Relaxed surfaces of CSAl2 (I-42d)

Miller indices refer to the conventional cell with roughly a = 5.0 Å, c = 9.7 Å. A slab's termination, or an adsorbate's site, needn't be the most stable one. Unless it was free, the lattice is the bulk crystal's, which may come from another functional.

A (112) slab (16 Al, 8 C and 8 S atoms), relaxed in r2SCAN with the first 12 atoms held:
32
Lattice="6 0 0 0 7.0919 0 0 0 25.3618" pbc="T T F"
C 0 0 10.747
C 3 1.773 10.747
S 0 3.546 10.747
S 3 5.319 10.747
Al 3.083 2.035 12.681
Al 0.083 6.83 12.681
Al 5.774 3.808 13.103
Al 2.774 5.057 13.103
S 3.904 0 13.607
S 0.904 1.773 13.607
C 3.904 3.546 13.607
C 0.904 5.319 13.607
Al 4.181 6.928 7.589
S 1.993 0.099 7.695
Al 3.968 3.779 7.67
Al 1.06 5.089 7.672
S 5.188 1.805 7.822
C 2.145 3.618 7.922
C 5.139 5.319 7.915
Al 2.166 3.249 9.77
Al 5.177 5.546 9.914
Al 1.864 0.273 10.175
Al 4.865 1.522 10.208
Al 3.99 3.301 15.528
Al 0.957 5.663 15.606
Al 3.808 7.01 15.835
Al 0.532 1.528 16.03
C 1.893 0.134 16.408
C 4.629 1.64 16.42
S 4.901 5.186 16.595
S 1.812 3.473 16.689
Al 2.907 1.565 17.305

A (110) slab (12 Al, 6 C and 6 S atoms), relaxed in r2SCAN:
24
Lattice="6 0 0 -1.8088 5.7209 0 0 0 23.3085" pbc="T T F"
S 3.042 0.04 7.061
C 5.05 2.861 7.226
Al -0.694 4.671 7.369
Al 3.314 2.301 7.659
Al 0.222 2.328 8.62
S 5.941 0.041 9.005
C 2.047 2.887 8.983
Al 1.933 4.831 9.193
Al 2.852 1.973 10.536
C 2.955 0.022 10.742
S 5.055 2.868 10.768
Al -0.709 5.209 11.067
Al 2.291 5.209 12.241
S 2.055 2.868 12.541
C 5.955 0.022 12.566
Al -0.148 1.973 12.772
Al -1.067 4.831 14.116
S 2.941 0.041 14.304
C 5.047 2.887 14.325
Al 3.222 2.328 14.689
Al 0.314 2.301 15.649
Al 2.306 4.671 15.94
C 2.05 2.861 16.082
S 0.042 0.04 16.248

A (112) slab (16 Al, 8 C and 8 S atoms), relaxed in r2SCAN with the first 16 atoms held:
32
Lattice="6 0 0 0 7.0919 0 0 0 23.4277" pbc="T T F"
Al 3.987 3.284 9.82
Al 0.987 5.581 9.82
Al 3.678 0.262 10.243
Al 0.678 1.511 10.243
C 1.809 0 10.747
C 4.809 1.773 10.747
S 1.809 3.546 10.747
S 4.809 5.319 10.747
Al 4.892 2.035 12.681
Al 1.892 6.83 12.681
Al 1.582 3.808 13.103
Al 4.582 5.057 13.103
S 5.713 0 13.607
S 2.713 1.773 13.607
C 5.713 3.546 13.607
C 2.713 5.319 13.607
Al 3.202 2.001 6.806
Al 0.202 6.864 6.806
Al 5.857 3.792 7.614
Al 2.857 5.073 7.614
C 3.974 3.533 7.831
C 0.974 5.332 7.831
S 0.971 1.807 7.854
S 3.971 7.057 7.854
Al 5.708 3.408 15.605
Al 2.708 5.457 15.605
Al 5.572 0.126 16.029
Al 2.572 1.647 16.029
C 3.628 0.012 16.119
C 0.628 1.761 16.119
S 3.653 3.575 16.631
S 0.653 5.29 16.631

A (102) slab (24 Al, 12 C and 12 S atoms), relaxed in r2SCAN:
48
Lattice="5.0147 0 0 0 13.939 0 0 0 23.1407" pbc="T T F"
S 2.504 1.73 6.991
S 2.458 12.197 7.042
C 2.548 5.308 7.235
Al 1.569 3.782 7.339
Al 1.831 7.039 7.31
C 2.453 8.79 7.254
Al 1.234 0.01 7.652
Al 1.348 10.212 7.686
Al 3.755 8.946 8.607
S 4.946 3.446 8.905
S 4.999 6.975 8.917
Al 4.029 12.162 8.871
Al 3.376 5.295 8.964
C 4.942 10.466 8.971
C 4.923 13.914 8.992
Al 3.694 1.49 9.172
Al 1.157 0.21 10.533
C 2.438 1.676 10.662
Al 1.569 3.444 10.706
C 2.481 5.165 10.711
S 2.471 8.662 10.74
Al 0.817 10.362 10.719
S 2.42 12.14 10.666
Al 1.218 6.651 10.936
Al 3.726 5.361 12.205
Al 3.324 1.649 12.422
S 4.979 3.349 12.4
C 4.988 6.846 12.429
Al 4.077 8.568 12.435
C 4.946 10.336 12.479
S 4.927 13.811 12.475
Al 3.665 11.802 12.607
Al 1.187 10.522 13.968
C 2.415 12.037 14.148
C 2.434 1.545 14.17
S 2.492 5.036 14.224
Al 0.869 6.716 14.176
S 2.439 8.565 14.236
Al 1.522 13.788 14.27
Al 1.247 3.066 14.534
Al 3.856 1.8 15.455
Al 3.742 12.001 15.489
Al 4.339 4.972 15.831
Al 4.076 8.229 15.802
C 4.96 3.221 15.887
C 0.041 6.704 15.906
S 4.966 13.754 16.099
S 5.011 10.282 16.15

A (101) slab (12 Al, 6 C and 6 S atoms), relaxed in r2SCAN with the first 8 atoms held:
24
Lattice="5.0147 0 0 -2.5074 5.451 0 0 0 26.3928" pbc="T T F"
Al 1.254 4.625 11.413
C 2.507 3.144 11.641
Al 1.624 1.493 12.197
C 0 5.293 12.754
Al -1.254 3.812 12.982
S 0 1.991 13.867
Al 3.391 0.34 14.423
S 2.507 4.14 14.98
C -2.461 5.45 7.102
Al 3.756 1.28 7.258
Al 1.797 3.886 7.817
C 2.462 2.157 8.297
Al 1.209 0.649 8.489
S -0.012 4.273 9.295
Al 3.407 2.635 10.016
S 0.008 0.994 10.487
Al 1.269 2.302 15.853
C 2.535 0.86 16.078
Al -0.865 4.708 16.78
C 0.016 3.005 17.164
Al 3.764 1.509 17.554
S 2.554 5.209 18.394
Al 1.349 3.309 18.505
S 2.614 1.87 19.501
